Relaxed structures: LiHgBiF6

A uniaxial stress strained LiHgBiF6 along [0001]. Positive strain is tensile. The atoms and the rest of the lattice relaxed, so that the only stress is the imposed one.

LiHgBiF6 (P3), relaxed in r2SCAN:
{"group": "P3", "cell": {"a": 5.789, "c": 3.791}, "sites": [["Bi", "1b", "1/3", "2/3", 0.3031], ["F", "3d", 0.0878, 0.378, 0.8102], ["F", "3d", 0.3577, 0.2791, 0.2898], ["Hg", "1c", "2/3", "1/3", 0.7877], ["Li", "1a", 0, 0, 0.0505]]}

LiHgBiF6 (P3), -0.5% uniaxial strain along [0001], relaxed in r2SCAN:
{"group": "P3", "cell": {"a": 5.801, "c": 3.772}, "sites": [["Bi", "1b", "1/3", "2/3", 0.3035], ["F", "3d", 0.0878, 0.3779, 0.8099], ["F", "3d", 0.3582, 0.2796, 0.2898], ["Hg", "1c", "2/3", "1/3", 0.788], ["Li", "1a", 0, 0, 0.0505]]}

LiHgBiF6 (P3), -0.5% uniaxial strain along [0001], relaxed in PBEsol:
{"group": "P3", "cell": {"a": 5.82, "c": 3.749}, "sites": [["Bi", "1b", "1/3", "2/3", 0.3043], ["F", "3d", 0.0863, 0.3791, 0.8088], ["F", "3d", 0.358, 0.2811, 0.2895], ["Hg", "1c", "2/3", "1/3", 0.7886], ["Li", "1a", 0, 0, 0.0533]]}

LiHgBiF6 (P3), +0.5% uniaxial strain along [0001], relaxed in r2SCAN:
{"group": "P3", "cell": {"a": 5.777, "c": 3.81}, "sites": [["Bi", "1b", "1/3", "2/3", 0.3021], ["F", "3d", 0.0878, 0.3779, 0.8108], ["F", "3d", 0.3573, 0.2786, 0.2898], ["Hg", "1c", "2/3", "1/3", 0.7874], ["Li", "1a", 0, 0, 0.0499]]}

LiHgBiF6 (P3), +0.5% uniaxial strain along [0001], relaxed in PBEsol:
{"group": "P3", "cell": {"a": 5.797, "c": 3.786}, "sites": [["Bi", "1b", "1/3", "2/3", 0.3042], ["F", "3d", 0.0863, 0.3794, 0.8092], ["F", "3d", 0.357, 0.2802, 0.2894], ["Hg", "1c", "2/3", "1/3", 0.7883], ["Li", "1a", 0, 0, 0.053]]}

LiHgBiF6 (P3), +1% uniaxial strain along [0001], relaxed in r2SCAN:
{"group": "P3", "cell": {"a": 5.765, "c": 3.829}, "sites": [["Bi", "1b", "1/3", "2/3", 0.3013], ["F", "3d", 0.0878, 0.3779, 0.8112], ["F", "3d", 0.3569, 0.2782, 0.2898], ["Hg", "1c", "2/3", "1/3", 0.787], ["Li", "1a", 0, 0, 0.0497]]}

LiHgBiF6 (P3), +1% uniaxial strain along [0001], relaxed in PBEsol:
{"group": "P3", "cell": {"a": 5.786, "c": 3.805}, "sites": [["Bi", "1b", "1/3", "2/3", 0.304], ["F", "3d", 0.0862, 0.3795, 0.8094], ["F", "3d", 0.3565, 0.2797, 0.2893], ["Hg", "1c", "2/3", "1/3", 0.7881], ["Li", "1a", 0, 0, 0.0528]]}

LiHgBiF6 (P3), +1% uniaxial strain along [0001], other dimensions held, relaxed in r2SCAN:
{"group": "P3", "cell": {"a": 5.789, "c": 3.829}, "sites": [["Bi", "1b", "1/3", "2/3", 0.3006], ["F", "3d", 0.087, 0.3793, 0.811], ["F", "3d", 0.3568, 0.2793, 0.2893], ["Hg", "1c", "2/3", "1/3", 0.7867], ["Li", "1a", 0, 0, 0.0529]]}

LiHgBiF6 (P3), +1% uniaxial strain along [0001], other dimensions held, relaxed in PBEsol:
{"group": "P3", "cell": {"a": 5.809, "c": 3.805}, "sites": [["Bi", "1b", "1/3", "2/3", 0.3029], ["F", "3d", 0.0853, 0.381, 0.8091], ["F", "3d", 0.3561, 0.2806, 0.2887], ["Hg", "1c", "2/3", "1/3", 0.7876], ["Li", "1a", 0, 0, 0.0572]]}
